Relaxed surfaces of CsS3Sc2 (P-3m1)

Miller indices refer to the conventional cell with roughly a = 3.8 Å, c = 11.0 Å. A slab's termination, or an adsorbate's site, needn't be the most stable one. Unless it was free, the lattice is the bulk crystal's, which may come from another functional.

A (0001) slab (2 Cs, 6 S and 4 Sc atoms), relaxed in r2SCAN:
12
Lattice="3.7969 0 0 0 6.5764 0 0 0 27.3879" pbc="T T F"
Cs 0 6.548 8.385
S 0 2.201 10.789
S 1.898 5.473 10.81
Sc 1.898 1.121 12.135
Sc 0 4.359 12.143
S 1.898 3.291 13.702
S 0 6.574 13.686
Sc 1.898 5.505 15.245
Sc 0 2.168 15.252
S 1.898 1.088 16.599
S 0 4.392 16.578
Cs 1.898 3.316 19.003
